Relaxed structures from a DFT study of these cases:
- bulk wurtzite AlN; stress-free
- bulk bcc Nb; stress-free
- a shorted capacitor of wurtzite AlN (0001) between Nb(110) electrodes; 8 cation planes thick, bcc Nb strained to fit the film, abrupt single-domain model

They can include metastable forms, forms that only their symmetry keeps from distorting, and reference structures, such as a clean host or a free molecule. Many lattices were held, and may come from another functional. Learned potentials proposed many of the starting structures, and made any amorphous part.

A periodic stack of film and electrode (64 Al, 64 N and 45 Nb atoms), relaxed in r2SCAN+rVV10 with its third lattice vector free:
173
Lattice="0 5.3705 0 -12.4027 0 0 -0.7696 1.4057 32.1887" pbc="T T T"
Al -9.412 5.294 0.001
N -4.764 2.597 1.806
N -1.67 2.611 1.841
N -6.305 5.285 1.827
N -3.226 5.294 1.809
N -10.946 2.605 1.877
N -7.848 2.6 1.851
N -9.39 5.287 1.879
N -0.108 5.291 1.877
Al -4.754 0.816 2.429
Al -1.668 0.818 2.422
Al -6.299 3.496 2.436
Al -3.213 3.506 2.419
Al -0.112 3.496 2.438
Al -10.958 0.812 2.453
Al -7.848 0.813 2.455
Al -9.403 3.496 2.461
N -10.953 0.812 4.343
N -7.847 0.816 4.339
N -4.757 0.818 4.32
N -1.663 0.814 4.322
N -9.399 3.498 4.346
N -6.301 3.502 4.324
N -3.213 3.503 4.316
N -0.107 3.495 4.334
Al -10.958 2.604 4.929
Al -7.849 2.606 4.935
Al -4.753 2.606 4.926
Al -1.659 2.604 4.918
Al -12.511 5.289 4.919
Al -9.403 5.291 4.934
Al -6.299 5.29 4.932
Al -3.206 5.29 4.921
N -10.955 2.604 6.821
N -7.85 2.603 6.823
N -4.754 2.602 6.816
N -1.657 2.603 6.812
N -12.508 5.289 6.814
N -9.401 5.289 6.823
N -6.301 5.287 6.82
N -3.206 5.287 6.813
Al -10.956 0.812 7.41
Al -7.852 0.812 7.417
Al -4.752 0.812 7.415
Al -1.654 0.813 7.408
Al -12.508 3.498 7.408
Al -9.404 3.497 7.415
Al -6.301 3.497 7.418
Al -3.203 3.498 7.412
N -10.954 0.81 9.301
N -7.852 0.813 9.306
N -4.751 0.814 9.304
N -1.652 0.812 9.299
N -12.505 3.496 9.299
N -9.403 3.497 9.304
N -6.301 3.499 9.306
N -3.202 3.499 9.302
Al -10.955 2.6 9.894
Al -7.853 2.604 9.899
Al -4.75 2.604 9.899
Al -1.651 2.601 9.895
Al -12.504 5.286 9.894
Al -9.404 5.287 9.896
Al -6.301 5.289 9.899
Al -3.2 5.288 9.897
N -10.958 2.599 11.784
N -7.854 2.607 11.788
N -4.752 2.607 11.788
N -1.654 2.6 11.786
N -12.508 5.284 11.784
N -9.406 5.288 11.786
N -6.302 5.294 11.788
N -3.203 5.289 11.787
Al -10.96 0.809 12.381
Al -7.857 0.816 12.378
Al -4.751 0.818 12.381
Al -1.652 0.811 12.384
Al -12.507 3.494 12.383
Al -9.41 3.497 12.379
Al -6.303 3.504 12.379
Al -3.201 3.501 12.383
N -10.965 0.801 14.272
N -7.859 0.82 14.269
N -4.748 0.826 14.273
N -1.651 0.809 14.277
N -12.508 3.488 14.275
N -9.415 3.494 14.27
N -6.302 3.513 14.269
N -3.198 3.505 14.275
Al -10.962 2.587 14.873
Al -7.854 2.616 14.857
Al -4.752 2.619 14.865
Al -1.654 2.597 14.876
Al -12.51 5.272 14.879
Al -9.409 5.285 14.862
Al -6.302 5.307 14.861
Al -3.203 5.294 14.875
N -7.837 2.626 16.743
N -6.289 5.333 16.75
N -10.957 2.557 16.772
N -4.745 2.643 16.756
N -1.658 2.585 16.77
N -12.512 5.244 16.779
N -9.396 5.271 16.751
N -3.204 5.303 16.771
Al -7.842 0.831 17.373
Al -1.648 0.802 17.416
Al -4.739 0.863 17.382
Al -12.505 3.448 17.421
Al -9.395 3.463 17.382
Al -6.284 3.548 17.375
Al -3.191 3.517 17.397
Al -10.949 6.119 17.403
Nb -4.772 2.771 19.8
Nb -3.32 5.309 19.791
Nb -1.9 2.495 19.854
Nb -0.523 4.965 19.921
Nb -6.217 5.705 19.853
Nb -11.583 1.954 20.001
Nb -7.603 3.379 19.956
Nb -8.952 1.121 20.058
Nb -10.271 4.239 20.068
Nb -4.077 1.409 22.155
Nb -2.697 3.852 22.18
Nb -5.443 4.373 22.195
Nb -6.801 2 22.273
Nb -12.338 3.314 22.331
Nb -1.316 6.28 22.251
Nb -9.558 2.644 22.401
Nb -8.17 4.996 22.354
Nb -10.953 5.683 22.395
Nb -2.019 2.358 24.592
Nb -4.773 2.929 24.615
Nb -3.41 5.339 24.581
Nb -11.633 1.74 24.733
Nb -7.484 3.525 24.748
Nb -0.627 4.731 24.656
Nb -6.137 5.902 24.682
Nb -8.842 1.138 24.786
Nb -10.234 4.116 24.765
Nb -4.061 1.457 27.014
Nb -2.688 3.838 26.975
Nb -1.326 6.234 27.002
Nb -6.805 2.033 27.137
Nb -12.351 3.25 27.053
Nb -5.437 4.441 27.069
Nb -10.97 5.62 27.129
Nb -9.572 2.613 27.177
Nb -8.176 4.994 27.187
Nb -4.743 2.907 29.327
Nb -3.38 5.259 29.331
Nb -11.762 1.891 29.511
Nb -2.084 2.327 29.508
Nb -10.321 4.198 29.451
Nb -0.732 4.792 29.539
Nb -8.857 6.491 29.55
Nb -7.462 3.486 29.636
Nb -6.099 5.919 29.56
N -5.575 2.212 31.423
N -8.629 2.238 31.516
N -7.097 4.904 31.477
N -4.004 4.918 31.503
N -11.71 2.203 31.641
N -2.415 2.225 31.602
N -10.166 4.923 31.567
N -0.86 4.895 31.639
Al -5.532 4.009 32.1
Al -2.443 4.026 32.122
Al -7.1 6.704 32.138
Al -3.991 6.705 32.085
Al -11.718 4.001 32.172
Al -8.652 4.028 32.162
Al -0.87 6.689 32.173
